Relaxed structures from a DFT study of these cases:
- MoO2Cl2 adsorbed on a full inhibitor layer of hexamethyldisilazane (bound by SiMe3(NHSiMe3) + H* → SiC3H9* + SiC3H11N; 2.7 per nm²) on amorphous Al2O3 with 7.2 OH per nm²
- the reaction O-H* + MoO2Cl2 → O-MoO2Cl* + HCl at a full inhibitor layer of hexamethyldisilazane (bound by SiMe3(NHSiMe3) + H* → SiC3H9* + SiC3H11N; 2.7 per nm²) on amorphous Al2O3 with 7.2 OH per nm²
- the reaction O-[C3H9Si]* + MoO2Cl2 → O-MoOCl2(O[C3H9Si])* at a full inhibitor layer of hexamethyldisilazane (bound by SiMe3(NHSiMe3) + H* → SiC3H9* + SiC3H11N; 2.7 per nm²) on amorphous Al2O3 with 7.2 OH per nm²
- MoO2Cl2 adsorbed on a full inhibitor layer of hexamethyldisilazane (bound by SiMe3(NHSiMe3) + H* → SiC3H9* + SiC3H11N; 2.7 per nm²), less one molecule per cell, on amorphous Al2O3 with 7.2 OH per nm²
- the reaction O-H* + MoO2Cl2 → O-MoO2Cl* + HCl at a full inhibitor layer of hexamethyldisilazane (bound by SiMe3(NHSiMe3) + H* → SiC3H9* + SiC3H11N; 2.7 per nm²), less one molecule per cell, on amorphous Al2O3 with 7.2 OH per nm²
- the reaction O-[C3H9Si]* + MoO2Cl2 → O-MoO2Cl* + [C3H9Si]Cl at a full inhibitor layer of hexamethyldisilazane (bound by SiMe3(NHSiMe3) + H* → SiC3H9* + SiC3H11N; 2.7 per nm²), less one molecule per cell, on amorphous Al2O3 with 7.2 OH per nm²

They can include metastable forms and reference structures, such as a clean host or a free molecule. Learned potentials proposed many of the starting structures, and made any amorphous part.

A slab (Al36C3ClH21MoO63Si), relaxed in r2SCAN+rVV10 with the first 52 atoms held:
126
Lattice="10.3634 0 0 -0.0736 10.699 0 0 0 27.5" pbc="T T F"
H 0.559 4.656 6
H 9.607 0.713 6.199
H 5.632 10.403 6.731
O 0.467 5.129 6.829
O 9.748 10.666 6.761
H 9.216 6.821 7.071
O 5.081 10.394 7.52
H 5.85 3.325 7.611
H 1.074 0.032 7.696
O 8.667 6.339 7.703
O 9.895 2.857 7.856
O 7.309 9.059 7.923
O 7.394 1.112 8.008
O 5.21 2.731 8.013
O 2.407 3.369 8.13
Al 9.449 4.684 8.081
Al 1.776 5.05 8.104
O 2.843 6.349 8.106
Al 8.641 10.293 8.097
O 1.708 0.529 8.281
Al 1.059 2.227 8.485
Al 5.694 1.061 8.626
O 7.882 4.029 8.639
O 9.609 8.793 8.656
Al 8.473 2.212 8.85
Al 5.698 9.097 8.78
Al 8.071 7.672 8.858
O 3.776 9.044 9.201
Al 3.864 3.176 9.336
O 0.419 4.942 9.326
O 9.387 0.712 9.424
Al 3.141 7.388 9.432
O 4.031 1.361 9.509
O 6.329 7.542 9.528
Al 2.936 10.63 9.5
O 5.972 10.427 9.972
Al 6.879 4.149 10.114
O 0.801 2.328 10.245
O 5.134 4.168 10.174
Al 10.305 8.272 10.16
O 1.593 7.613 10.329
O 9.011 7.104 10.36
O 7.605 2.534 10.503
O 2.728 4.054 10.619
Al 0.226 0.58 10.739
O 4.096 6.629 10.674
Al 0.954 4.024 10.781
O 1.936 10.629 10.955
O 7.274 5.504 11.122
Al 5.875 6.843 11.183
O 9.971 9.604 11.252
Al 4.009 4.947 11.604
Al 5.891 10.104 11.64
Al 8.888 5.937 11.707
O 10.06 4.545 11.946
Al 8.009 1.809 12.088
Al 1.995 7.282 12.078
O 9.728 1.307 12.213
O 6.365 8.427 12.194
O 4.385 10.544 12.48
O 6.874 0.551 12.581
O 2.477 5.654 12.567
O 5.239 5.972 12.629
O 0.29 7.458 12.662
Al 2.554 10.394 12.689
O 4.504 3.594 12.799
Al 10.099 9.15 12.903
O 2.756 8.534 13.059
O 7.639 3.07 13.245
O 2.285 1.46 13.298
O 8.638 5.977 13.487
O 0.899 10.243 13.525
Al 0.391 1.228 13.716
Al 3.507 2.555 13.785
Al 6.018 3.345 13.816
Al 9.663 4.402 13.812
Al 7.064 8.427 13.876
Al 5.357 0.224 14.018
O 8.802 8.673 13.957
Al 2.253 5.421 14.303
Al 5.147 6.125 14.337
O 0.138 2.882 14.389
Al 9.933 7.038 14.41
O 5.047 1.902 14.491
O 0.553 5.514 14.542
O 2.575 3.724 14.794
O 6.578 9.921 14.751
H 1.631 3.363 14.857
O 3.501 6.566 14.877
O 6.474 7.126 14.897
Al 2.827 8.348 14.934
O 3.837 10.029 14.871
O 9.462 0.794 14.99
O 5.996 4.688 14.966
O 0.986 8.03 15.144
O 8.656 4.21 15.346
Al 7.551 5.63 15.494
Al 9.072 2.482 15.599
Al 8.02 10.569 15.597
H 3.77 10.213 15.819
O 8.905 6.845 15.907
O 7.487 1.545 16.067
H 0.895 8.145 16.1
H 8.655 7.685 16.351
H 6.755 1.811 16.625
O 2.9 8.574 16.686
O 8.368 9.401 16.83
H 5.741 9.694 17.346
O 9.494 2.82 17.35
O 7.499 5.187 17.378
H 5.284 6.72 17.605
H 8.813 9.647 17.641
H 4.606 0.181 17.913
Mo 8.987 4.426 17.99
Cl 0.484 5.725 18.082
Si 3.68 8.539 18.11
C 4.981 9.898 18.106
H 3.789 6.073 18.284
C 4.513 6.889 18.36
H 5.497 9.97 19.068
H 4.997 6.813 19.337
H 1.963 9.837 19.336
H 1.684 8.102 19.517
C 2.457 8.873 19.48
O 8.65 4.132 19.601
H 2.945 8.896 20.458
